Relaxed structures from a DFT study of an O vacancy holding one H in amorphous InGaZnO4

They can include metastable forms and reference structures, such as a clean host or a free molecule. Learned potentials proposed many of the starting structures, and made any amorphous part.

A periodic cell (Ga24HIn24O95Zn24, charge +1), relaxed in r2SCAN:
168
Lattice="12.9229 0 0 0 12.9229 0 0 0 12.9229" pbc="T T T"
Ga 11.175 1.924 0.034
O 5.971 0.721 0.137
O 9.707 3.015 0.06
O 8.507 8.339 0.081
Ga 6.944 4.977 0.232
Ga 12.665 10.865 0.257
In 3.82 0.433 0.647
O 1.617 3.967 0.66
O 11.219 9.884 0.723
O 10.604 0.215 0.79
O 8.687 5.497 0.765
Ga 9.587 7.072 1.033
O 6.518 10.599 1.045
Ga 3.369 4.221 1.226
O 4.722 8.219 1.288
In 6.792 8.503 1.258
O 3.438 11.132 1.295
O 0.299 11.851 1.637
Ga 0.197 0.78 1.676
O 12.042 2.332 1.675
O 6.867 3.647 1.719
Zn 6.422 1.508 1.83
Ga 1.784 6.978 1.824
O 2.079 0.922 1.912
In 12.821 4.366 1.915
H 8.008 12.809 1.873
In 9.19 3.84 1.963
Ga 5.164 11.144 2.114
O 3.249 5.894 2.171
Ga 9.55 12.895 2.286
O 4.991 0.016 2.462
Zn 2.087 11.817 2.515
O 10.359 7.672 2.562
O 2.24 8.577 2.645
Zn 10.892 9.57 2.618
O 3.691 3.314 2.805
O 0.384 6.286 2.785
O 7.23 7.295 2.814
O 10.962 4.498 2.92
Ga 4.059 8.463 2.957
O 10.296 11.496 3.231
O 9.566 1.565 3.315
O 4.936 10.011 3.506
O 12.758 0.768 3.604
O 6.535 1.852 3.746
In 2.129 2.203 3.747
Ga 6.761 3.716 3.687
O 0.51 3.479 3.835
Zn 3.857 5.062 3.829
Zn 11.073 6.333 3.779
In 11.46 2.421 3.851
O 8.488 4.315 3.899
O 12.267 9.769 4.063
Zn 1.314 9.379 4.17
O 1.651 11.292 4.248
O 5.707 5.01 4.338
Ga 6.342 6.755 4.275
Zn 5.083 0.628 4.359
O 4.595 7.483 4.401
In 12.421 11.898 4.521
Zn 0.974 6.302 4.714
O 8.015 9.824 4.729
Zn 8.198 1.329 4.78
O 3.269 0.991 4.852
Zn 9.245 11.275 4.858
Zn 6.065 10.206 5.049
O 2.74 5.525 5.361
O 12.205 5.702 5.438
O 10.296 7.61 5.406
O 1.533 8.009 5.543
Zn 9.29 4.003 5.632
O 5.107 12.038 5.591
Ga 8.606 8.356 5.66
Zn 11.6 8.99 5.659
O 7.17 7.206 5.848
O 11.064 2.961 5.851
Zn 12.892 3.921 5.909
Zn 3.399 7.392 5.898
In 2.752 12.218 5.924
O 8.169 12.619 5.861
O 7.815 2.787 5.993
O 10.867 11.733 6.028
O 1.759 3.023 6.296
O 0.644 12.777 6.367
Ga 2.905 4.382 6.796
Zn 10.964 6.261 6.819
O 2.524 10.382 6.818
Zn 6.5 12.013 6.919
O 5.937 9.864 6.966
Zn 1.257 9.03 7.238
O 4.582 3.779 7.28
O 12.309 9.588 7.319
O 9.699 4.85 7.408
O 8.689 8.764 7.484
Zn 4.139 9.888 7.609
In 9.42 12.456 7.608
In 1.006 1.595 7.693
Ga 7.664 2.251 7.696
O 4.141 7.749 7.676
In 12.372 11.695 7.722
O 2.93 0.608 7.836
In 6.607 8.073 7.816
O 6.276 1.03 7.906
O 12.811 3.556 8.05
In 10.87 2.847 8.143
O 9.276 1.512 8.207
In 4.433 1.977 8.303
O 2.323 5.381 8.26
O 11.314 7.199 8.421
O 12.046 0.908 8.48
Zn 5.782 4.655 8.617
In 10.405 9.123 8.618
O 7.615 11.798 8.631
O 6.927 6.209 8.732
O 10.567 11.244 8.834
O 7.509 3.618 8.921
Ga 8.563 5.186 8.851
Ga 2.988 7.001 8.907
O 1.454 8.062 8.982
Zn 0.825 4.626 9.268
O 3.988 10.802 9.312
O 0.83 11.718 9.452
Ga 12.707 7.485 9.56
Ga 6.473 12.921 9.673
In 2.872 12.538 9.793
O 6.339 8.761 9.913
O 4.721 3.551 9.973
O 10.284 3.74 10.034
O 4.746 0.772 10.05
O 1.522 1.46 10.074
Zn 8.042 10.61 10.159
O 9.086 8.992 10.326
O 8.997 6.006 10.448
O 11.927 8.954 10.385
In 12.582 0.431 10.48
O 12.826 5.916 10.509
O 3.798 6.5 10.485
Ga 5.114 10.019 10.502
Zn 0.396 10.24 10.537
O 7.395 1.182 10.736
Ga 3.731 4.708 10.95
O 6.276 11.415 10.908
In 8.787 2.66 11.01
O 1.902 4.29 10.958
In 7.638 7.468 11
O 10.579 1.122 11.218
In 10.774 5.337 11.398
In 5.624 2.212 11.517
O 11.892 11.624 11.623
O 7.058 3.722 11.83
O 4.014 9.275 11.787
O 8.797 11.354 11.91
O 2.964 12.268 11.898
In 1.741 2.405 11.981
In 10.368 9.058 11.966
Ga 10.221 12.392 12.033
Ga 0.886 5.429 12.162
O 1.146 9.998 12.334
O 0.07 1.276 12.512
O 6.345 6.693 12.516
O 10.819 7.081 12.544
In 4.127 7.187 12.518
Ga 2.887 10.521 12.541
O 3.716 2.322 12.645
O 12.238 4.624 12.747
O 4.31 4.962 12.706
Zn 7.047 11.97 12.663
O 1.849 6.844 12.883

A periodic cell (Ga24HIn24O95Zn24, charge +1), relaxed in HSE06:
168
Lattice="12.9229 0 0 0 12.9229 0 0 0 12.9229" pbc="T T T"
Ga 11.18 1.921 0.041
O 5.952 0.724 0.127
O 9.688 2.973 0.098
O 8.499 8.336 0.086
Ga 6.965 4.968 0.228
Ga 12.686 10.852 0.233
In 3.819 0.433 0.639
O 1.605 3.972 0.663
O 11.244 9.868 0.694
O 10.637 0.205 0.801
O 8.696 5.493 0.774
Ga 9.587 7.071 1.028
O 6.521 10.604 1.065
Ga 3.345 4.259 1.234
O 4.75 8.189 1.285
In 6.806 8.524 1.283
O 3.442 11.131 1.29
O 0.327 11.845 1.594
Ga 0.185 0.762 1.672
O 12.052 2.327 1.672
O 6.885 3.646 1.712
Zn 6.452 1.486 1.824
Ga 1.772 6.98 1.821
H 8.005 12.889 1.809
O 2.07 0.921 1.912
In 12.819 4.352 1.917
In 9.2 3.847 1.967
Ga 5.155 11.143 2.118
O 3.239 5.911 2.185
Ga 9.553 12.9 2.272
O 4.983 0.015 2.45
O 10.379 7.67 2.542
Zn 2.084 11.82 2.51
O 2.245 8.573 2.635
Zn 10.878 9.589 2.6
O 3.677 3.337 2.797
O 0.389 6.267 2.788
O 7.243 7.328 2.832
O 10.97 4.484 2.917
Ga 4.063 8.446 2.942
O 10.202 11.451 3.184
O 9.575 1.538 3.331
O 4.938 9.993 3.494
O 12.695 0.72 3.577
O 6.527 1.854 3.743
In 2.147 2.203 3.708
Ga 6.769 3.712 3.666
In 11.459 2.402 3.847
O 0.51 3.433 3.826
Zn 3.869 5.077 3.838
Zn 11.099 6.333 3.761
O 8.499 4.279 3.895
O 12.263 9.805 4.059
Zn 1.309 9.385 4.151
Zn 5.064 0.629 4.349
O 5.728 5.016 4.309
Ga 6.349 6.763 4.276
O 1.664 11.3 4.252
O 4.593 7.471 4.389
In 12.459 11.902 4.577
Zn 0.977 6.304 4.728
O 3.247 0.996 4.849
Zn 8.19 1.335 4.78
O 8.002 9.827 4.766
Zn 9.229 11.285 4.845
Zn 6.048 10.199 5.058
O 2.74 5.514 5.373
O 12.207 5.698 5.44
O 10.298 7.635 5.409
O 1.538 8.021 5.532
Zn 9.295 3.976 5.642
O 5.103 12.042 5.59
Ga 8.602 8.357 5.672
Zn 11.587 9.031 5.656
O 11.068 2.944 5.843
O 7.164 7.218 5.849
Zn 12.872 3.903 5.911
Zn 3.4 7.387 5.893
In 2.753 12.226 5.931
O 8.173 12.622 5.867
O 7.814 2.78 6.003
O 10.87 11.732 6.02
O 1.731 3.027 6.34
O 0.643 12.77 6.386
Ga 2.888 4.376 6.811
Zn 10.953 6.272 6.811
O 2.536 10.402 6.824
Zn 6.503 12.024 6.916
O 5.93 9.861 6.981
Zn 1.262 9.046 7.226
O 4.554 3.759 7.295
O 12.317 9.612 7.317
O 9.704 4.848 7.419
O 8.692 8.745 7.498
Zn 4.133 9.884 7.637
In 9.419 12.46 7.595
In 1.001 1.59 7.714
Ga 7.668 2.248 7.703
O 4.115 7.753 7.678
In 12.365 11.702 7.742
O 2.925 0.616 7.85
In 6.618 8.083 7.824
O 6.276 1.036 7.911
O 12.787 3.54 8.08
O 9.289 1.511 8.184
In 10.86 2.85 8.169
In 4.435 1.966 8.308
O 2.315 5.384 8.269
O 11.321 7.225 8.406
O 12.056 0.899 8.5
Zn 5.772 4.643 8.611
In 10.4 9.125 8.622
O 7.626 11.817 8.635
O 6.91 6.204 8.688
Ga 8.534 5.2 8.832
O 10.55 11.237 8.809
O 7.504 3.626 8.905
Ga 2.976 7.003 8.912
O 1.446 8.066 8.976
Zn 0.818 4.626 9.271
O 3.986 10.794 9.343
O 0.835 11.724 9.453
Ga 12.705 7.493 9.551
Ga 6.482 0.004 9.678
In 2.878 12.537 9.799
O 6.343 8.736 9.925
O 4.752 0.769 10.043
O 4.709 3.552 9.987
O 1.526 1.452 10.086
O 10.276 3.723 10.07
Zn 8.08 10.65 10.174
O 9.097 9.01 10.342
O 8.994 6.021 10.42
O 11.931 8.957 10.38
In 12.597 0.435 10.492
O 12.815 5.926 10.503
O 3.776 6.498 10.491
Ga 5.136 10.013 10.508
Zn 0.416 10.23 10.522
O 7.391 1.205 10.726
O 6.292 11.411 10.903
O 1.885 4.289 10.968
Ga 3.713 4.708 10.954
In 7.655 7.479 11.02
In 8.785 2.658 11.053
O 10.591 1.123 11.235
In 10.78 5.348 11.366
In 5.616 2.21 11.512
O 11.908 11.632 11.617
O 7.056 3.706 11.837
O 4.044 9.274 11.802
O 8.804 11.393 11.92
O 2.985 12.261 11.896
In 1.741 2.41 11.981
In 10.387 9.039 11.96
Ga 10.247 12.394 12.047
Ga 0.873 5.432 12.166
O 1.169 9.995 12.314
O 0.076 1.291 12.507
O 6.357 6.663 12.497
O 10.793 7.071 12.521
In 4.151 7.183 12.51
Ga 2.905 10.518 12.535
O 3.704 2.303 12.625
O 12.223 4.645 12.75
O 4.281 4.97 12.707
Zn 7.045 11.97 12.671
O 1.841 6.836 12.889

A periodic cell (Ga24HIn24O95Zn24, charge -1), relaxed in r2SCAN:
168
Lattice="12.9229 0 0 0 12.9229 0 0 0 12.9229" pbc="T T T"
O 6.123 0.754 0.241
Ga 6.707 5.054 0.234
O 8.534 8.282 0.164
Ga 12.638 10.853 0.269
O 10.431 0.325 0.718
In 3.967 0.481 0.733
O 11.265 9.773 0.724
O 1.797 3.991 0.769
O 8.444 5.416 0.912
O 6.47 10.561 1.029
Ga 9.464 6.921 1.12
In 6.764 8.469 1.218
Ga 3.709 4.194 1.307
O 4.689 8.236 1.261
O 3.344 10.95 1.345
O 5.8 4.173 1.633
O 0.235 11.87 1.648
Ga 0.179 0.805 1.663
Zn 7.186 1.617 1.661
O 11.937 2.301 1.68
O 2.07 0.945 1.862
In 9.046 3.626 1.903
In 12.822 4.3 1.931
Ga 1.815 6.879 1.851
H 8 12.72 1.992
Ga 5.075 11.014 2.099
O 3.347 5.913 2.21
Ga 9.572 12.846 2.31
Zn 2.095 11.872 2.487
O 4.847 12.77 2.498
O 10.315 7.567 2.602
Zn 10.898 9.448 2.62
O 2.229 8.47 2.698
O 0.379 6.225 2.794
O 10.841 4.397 2.899
O 7.148 7.358 2.866
O 3.627 3.319 2.989
Ga 4.055 8.357 2.957
O 10.284 11.368 3.157
Ga 6.394 3.763 3.398
O 4.893 9.923 3.522
O 12.811 0.787 3.604
O 9.69 1.224 3.644
O 6.491 1.875 3.591
Zn 11.076 6.227 3.743
In 2.07 2.179 3.784
O 0.451 3.466 3.833
O 8.127 4.387 3.754
In 11.403 2.408 3.909
Zn 3.753 5.078 3.923
O 12.284 9.758 4.037
Zn 1.303 9.369 4.141
O 1.666 11.28 4.214
Zn 5.064 0.652 4.256
Ga 6.306 6.689 4.296
O 5.598 4.979 4.505
O 4.589 7.469 4.461
In 12.436 11.888 4.451
Zn 0.906 6.359 4.739
O 3.248 0.951 4.848
Zn 8.103 1.409 4.77
O 7.955 9.827 4.752
Zn 9.178 11.3 4.762
Zn 6.015 10.198 5.034
O 2.655 5.571 5.438
O 12.143 5.676 5.41
O 10.304 7.786 5.432
Zn 8.478 4.529 5.599
O 1.513 8.031 5.556
O 5.096 12.045 5.559
Ga 8.573 8.374 5.68
Zn 11.426 9.331 5.705
O 8.133 12.598 5.849
Zn 0.006 3.927 5.888
O 7.216 7.107 5.864
Zn 3.364 7.424 5.914
In 2.777 12.168 5.891
O 11.412 2.672 5.973
O 7.762 2.795 6.035
O 10.866 11.483 5.973
O 1.806 3.033 6.229
O 0.629 12.707 6.342
Zn 10.897 6.357 6.735
Ga 2.917 4.386 6.822
O 2.503 10.37 6.84
O 5.897 9.825 6.946
Zn 6.459 12.011 6.909
O 9.439 5.109 7.141
Zn 1.214 9.015 7.235
O 4.597 3.81 7.328
O 12.3 9.577 7.414
In 1.003 1.568 7.546
O 8.643 8.795 7.515
Zn 4.118 9.882 7.636
In 9.351 12.317 7.573
Ga 7.691 2.197 7.713
O 4.12 7.75 7.69
In 6.588 8.051 7.819
In 12.387 11.672 7.769
O 2.909 0.646 7.877
O 6.268 1.011 7.925
In 10.95 2.65 8.029
O 12.9 3.448 8.12
O 9.284 1.388 8.168
In 4.44 1.998 8.345
O 2.308 5.34 8.3
O 11.276 7.142 8.428
O 12.136 0.828 8.51
O 7.561 11.741 8.646
Zn 5.847 4.666 8.669
In 10.383 9.072 8.661
O 10.54 11.205 8.833
O 7.55 3.607 8.912
Ga 8.746 5.116 8.862
O 6.976 6.239 8.858
Ga 2.941 6.988 8.886
O 1.402 8.028 8.976
Zn 0.832 4.546 9.342
O 4.015 10.876 9.297
O 0.855 11.69 9.502
Ga 12.673 7.401 9.571
O 10.19 3.815 9.657
Ga 6.475 12.913 9.695
O 6.357 8.833 9.89
In 2.889 12.585 9.871
O 4.774 3.554 9.993
O 4.772 0.802 10.095
Zn 7.996 10.54 10.197
O 1.617 1.421 10.283
O 3.782 6.525 10.438
O 9.082 8.928 10.379
O 11.908 8.869 10.436
In 12.667 0.433 10.537
O 9.072 5.955 10.489
Ga 5.103 10.055 10.5
Zn 0.338 10.201 10.538
O 12.835 5.86 10.55
O 7.425 1.205 10.709
In 8.78 2.73 10.86
Ga 3.741 4.729 10.9
In 7.601 7.369 10.872
O 1.94 4.248 10.993
O 6.254 11.439 10.95
O 10.619 1.128 11.142
In 10.793 5.17 11.501
In 5.682 2.213 11.582
O 11.875 11.639 11.648
O 3.966 9.289 11.729
O 7.074 3.738 11.896
O 8.765 11.371 11.891
In 10.37 8.856 12.037
O 3.102 12.288 11.985
Ga 10.188 12.417 11.963
In 1.818 2.418 12.166
Ga 0.999 5.399 12.214
O 1.133 10.043 12.316
O 6.307 6.798 12.434
O 9.998 3.37 12.514
In 4.078 7.234 12.475
O 0.063 1.302 12.567
O 4.285 5.065 12.617
Ga 2.877 10.533 12.554
O 10.762 6.892 12.675
Zn 7.05 11.958 12.71
O 3.842 2.367 12.753
O 12.396 4.574 12.787
Ga 11.166 1.982 12.883
O 1.859 6.88 12.903

A periodic cell (Ga24HIn24O95Zn24, charge -1), relaxed in HSE06:
168
Lattice="12.9229 0 0 0 12.9229 0 0 0 12.9229" pbc="T T T"
O 6.122 0.766 0.236
Ga 6.762 5.061 0.235
Ga 12.651 10.835 0.244
O 8.574 8.344 0.297
O 10.435 0.323 0.705
In 3.978 0.501 0.706
O 11.29 9.755 0.706
O 1.802 3.983 0.776
O 8.482 5.413 0.933
O 6.445 10.571 1.042
Ga 9.471 6.937 1.162
Ga 3.719 4.221 1.308
O 4.727 8.185 1.262
In 6.783 8.498 1.259
O 3.31 10.859 1.365
Zn 7.224 1.619 1.643
O 5.815 4.202 1.618
O 0.265 11.87 1.594
Ga 0.167 0.79 1.65
O 11.937 2.29 1.667
O 2.058 0.959 1.85
In 9.063 3.624 1.926
In 12.838 4.264 1.93
Ga 1.81 6.861 1.85
H 7.994 12.746 1.948
Ga 5.033 11 2.091
O 3.341 5.909 2.22
Ga 9.578 12.842 2.292
Zn 2.099 11.88 2.465
O 4.759 12.75 2.48
O 10.373 7.547 2.625
Zn 10.897 9.458 2.61
O 2.228 8.44 2.705
O 0.394 6.184 2.804
O 10.865 4.351 2.912
O 7.164 7.364 2.882
Ga 4.053 8.337 2.941
O 3.653 3.33 2.979
O 10.199 11.328 3.112
Ga 6.402 3.766 3.375
O 4.904 9.895 3.506
O 12.758 0.742 3.575
O 9.69 1.204 3.639
O 6.482 1.875 3.566
In 2.105 2.183 3.733
Zn 11.157 6.186 3.705
O 0.461 3.411 3.818
O 8.136 4.364 3.751
In 11.405 2.372 3.907
Zn 3.778 5.09 3.934
O 12.29 9.803 4.043
Zn 1.302 9.379 4.126
Zn 5.043 0.659 4.228
O 1.688 11.293 4.208
Ga 6.311 6.703 4.304
O 4.582 7.45 4.446
O 5.627 4.983 4.494
In 12.485 11.895 4.512
Zn 9.162 11.311 4.745
Zn 8.093 1.404 4.752
Zn 0.926 6.369 4.759
O 7.937 9.841 4.788
O 3.23 0.969 4.852
Zn 5.996 10.199 5.036
O 2.667 5.567 5.449
O 12.159 5.68 5.413
O 10.291 7.85 5.476
O 5.083 12.058 5.542
Zn 8.474 4.497 5.599
O 1.524 8.049 5.554
Ga 8.56 8.401 5.715
Zn 11.415 9.383 5.713
Zn 0 3.909 5.864
O 7.186 7.153 5.878
Zn 3.371 7.428 5.912
In 2.788 12.172 5.877
O 8.124 12.597 5.854
O 11.412 2.663 5.969
O 7.76 2.772 6.035
O 10.867 11.502 5.965
O 1.79 3.048 6.253
O 0.634 12.702 6.356
Zn 10.886 6.389 6.713
Ga 2.902 4.389 6.84
O 2.505 10.398 6.842
Zn 6.446 12.023 6.903
O 5.866 9.843 6.954
O 9.419 5.152 7.115
Zn 1.215 9.032 7.233
O 4.573 3.807 7.357
O 12.309 9.606 7.422
In 1.012 1.564 7.54
O 8.615 8.81 7.552
In 9.334 12.3 7.564
Ga 7.694 2.182 7.711
O 4.088 7.763 7.7
Zn 4.097 9.894 7.672
In 6.566 8.075 7.813
In 12.384 11.676 7.791
O 2.907 0.673 7.907
O 6.26 1.016 7.933
In 10.968 2.601 8.029
O 9.289 1.368 8.137
O 12.899 3.4 8.158
O 2.288 5.351 8.307
In 4.445 2.002 8.365
O 11.274 7.168 8.416
O 12.158 0.809 8.522
Zn 5.848 4.667 8.675
In 10.361 9.066 8.681
O 7.553 11.751 8.652
Ga 8.777 5.083 8.841
O 10.519 11.189 8.809
O 7.545 3.614 8.878
O 6.957 6.261 8.856
Ga 2.92 6.995 8.896
O 1.382 8.029 8.983
Zn 0.814 4.549 9.344
O 3.99 10.877 9.336
O 0.857 11.697 9.51
O 10.17 3.786 9.611
Ga 12.652 7.411 9.575
Ga 6.483 12.92 9.705
O 6.337 8.838 9.877
In 2.896 12.595 9.896
O 4.773 3.563 10.012
O 4.782 0.807 10.103
Zn 7.99 10.537 10.201
O 1.638 1.397 10.335
O 3.767 6.523 10.44
O 9.052 8.901 10.407
O 11.879 8.871 10.439
In 12.686 0.432 10.549
O 9.079 5.932 10.463
O 12.811 5.864 10.549
Ga 5.103 10.061 10.514
Zn 0.331 10.191 10.522
O 7.427 1.233 10.694
In 7.565 7.32 10.78
In 8.789 2.737 10.856
Ga 3.726 4.73 10.907
O 1.926 4.253 11.003
O 6.257 11.44 10.951
O 10.632 1.119 11.134
In 10.785 5.186 11.523
In 5.694 2.227 11.582
O 11.885 11.646 11.642
O 3.987 9.277 11.745
O 7.092 3.736 11.896
O 8.77 11.388 11.879
O 3.146 12.265 12.01
Ga 10.201 12.415 11.954
In 10.336 8.848 12.056
In 1.818 2.431 12.182
Ga 0.992 5.415 12.211
O 1.144 10.039 12.285
O 6.357 6.785 12.402
O 10.031 3.376 12.465
In 4.11 7.229 12.467
O 0.061 1.324 12.557
O 4.268 5.082 12.615
Ga 2.882 10.511 12.559
O 3.846 2.371 12.734
O 10.723 6.897 12.672
Zn 7.05 11.951 12.718
O 12.396 4.62 12.814
Ga 11.166 1.976 12.871
O 1.866 6.873 12.91

A periodic cell (Ga24HIn24O95Zn24, charge +1), relaxed in r2SCAN:
168
Lattice="12.9229 0 0 0 12.9229 0 0 0 12.9229" pbc="T T T"
O 8.535 8.317 0.149
Ga 12.716 10.792 0.094
O 5.99 0.754 0.216
Ga 6.744 5.019 0.251
In 3.85 0.467 0.738
O 1.741 3.941 0.736
O 11.36 9.757 0.694
O 10.448 0.344 0.766
O 8.503 5.464 0.878
Ga 9.51 6.984 1.094
O 6.549 10.676 1.154
Ga 3.531 4.196 1.26
O 4.787 8.256 1.314
In 6.852 8.587 1.335
O 3.418 11.062 1.306
O 0.4 11.848 1.415
H 8.332 2.182 1.455
Ga 0.21 0.765 1.55
Zn 6.648 1.865 1.648
O 12.013 2.304 1.647
O 6.22 3.924 1.717
Ga 1.825 6.907 1.844
In 9.197 3.778 1.852
In 12.884 4.275 1.914
O 2.009 0.948 2.049
O 3.36 5.921 2.155
Ga 5.116 11.131 2.166
Zn 2.071 11.791 2.479
O 4.843 12.892 2.524
Ga 10.345 12.854 2.544
O 10.384 7.578 2.578
Zn 10.921 9.467 2.583
O 2.24 8.515 2.666
O 0.451 6.173 2.82
O 3.711 3.38 2.92
O 10.957 4.428 2.865
O 7.254 7.352 2.889
Ga 4.064 8.435 2.963
O 9.962 11.175 3.027
O 12.113 0.396 3.293
O 9.595 1.296 3.534
O 6.5 1.895 3.644
Ga 6.637 3.782 3.603
O 4.844 10.008 3.558
Zn 11.167 6.28 3.73
In 2.228 2.274 3.822
O 8.43 4.188 3.794
In 11.354 2.426 3.864
O 0.419 3.255 3.868
Zn 3.909 5.165 3.867
O 12.301 9.797 4.039
Zn 1.307 9.364 4.146
Zn 5.098 0.675 4.323
Ga 6.369 6.787 4.34
O 1.711 11.312 4.251
O 4.604 7.482 4.428
O 5.729 5.05 4.494
Zn 9.094 11.266 4.733
In 12.576 11.854 4.663
Zn 8.083 1.316 4.764
Zn 0.973 6.353 4.772
O 7.878 9.8 4.77
O 3.319 1.06 4.963
Zn 5.973 10.194 5.089
O 2.732 5.558 5.38
O 12.182 5.701 5.393
O 10.293 7.781 5.442
Zn 9.157 4.041 5.601
O 1.575 8.041 5.563
O 5.091 12.066 5.593
Ga 8.575 8.402 5.718
Zn 11.388 9.342 5.691
O 11.038 2.976 5.865
Zn 12.865 3.919 5.912
O 7.174 7.21 5.935
Zn 3.425 7.414 5.932
O 10.835 11.498 5.937
In 2.837 12.235 5.947
O 8.117 12.568 5.855
O 7.764 2.76 6.002
O 1.765 3.074 6.309
O 0.626 12.811 6.349
Zn 10.905 6.352 6.735
Ga 2.897 4.441 6.832
O 2.477 10.442 6.876
Zn 6.461 11.978 6.949
O 5.871 9.876 7.018
Zn 1.22 9.041 7.209
O 4.564 3.846 7.348
O 9.634 4.947 7.288
O 12.322 9.636 7.369
O 8.662 8.866 7.536
In 9.355 12.351 7.566
In 1.038 1.631 7.727
Ga 7.673 2.22 7.702
O 4.1 7.782 7.725
Zn 4.079 9.889 7.67
In 12.391 11.713 7.794
O 2.932 0.632 7.866
O 6.266 1.02 7.925
In 6.617 8.1 7.871
In 10.871 2.769 8.071
O 12.81 3.528 8.058
O 9.279 1.429 8.155
In 4.448 2.011 8.317
O 2.238 5.47 8.255
O 11.295 7.21 8.383
O 12.095 0.884 8.497
Zn 5.845 4.69 8.652
In 10.405 9.136 8.667
O 7.578 11.765 8.665
O 6.993 6.243 8.84
O 10.554 11.263 8.824
O 7.541 3.611 8.919
Ga 8.691 5.147 8.886
Ga 2.935 7.055 8.95
O 1.409 8.172 9.083
Zn 0.805 4.612 9.282
O 3.914 10.791 9.379
O 0.858 11.683 9.489
Ga 12.643 7.433 9.564
Ga 6.469 0 9.692
O 10.197 3.787 9.827
In 2.876 12.578 9.846
O 6.384 8.828 9.933
O 4.763 3.575 10.003
O 4.741 0.801 10.067
O 1.523 1.467 10.115
Zn 8.011 10.581 10.222
Zn 0.704 9.959 10.315
O 11.952 8.937 10.403
O 9.11 8.976 10.389
In 12.599 0.372 10.512
O 12.825 5.891 10.517
O 9.064 5.986 10.497
O 3.776 6.544 10.498
Ga 5.116 10.038 10.519
O 7.39 1.193 10.742
In 8.764 2.693 10.925
Ga 3.766 4.751 10.945
O 6.225 11.454 10.947
O 1.943 4.308 10.96
In 7.645 7.42 10.963
O 10.566 1.143 11.201
In 5.627 2.211 11.545
In 10.752 5.166 11.518
O 11.813 11.654 11.629
O 4.044 9.29 11.81
O 7.077 3.683 11.929
O 8.719 11.411 11.927
In 1.776 2.448 12.012
In 10.43 8.902 12.002
O 2.992 12.332 11.964
Ga 10.163 12.414 12.039
Ga 0.945 5.473 12.146
O 1.221 9.966 12.189
O 0.087 1.3 12.505
O 6.325 6.743 12.46
In 4.159 7.231 12.543
Ga 2.915 10.555 12.532
O 10.784 6.928 12.636
O 3.748 2.343 12.719
O 9.976 3.367 12.661
O 4.364 4.993 12.686
Zn 7.008 12.006 12.702
O 12.39 4.593 12.756
Ga 11.184 1.984 12.875
O 1.889 6.863 12.9
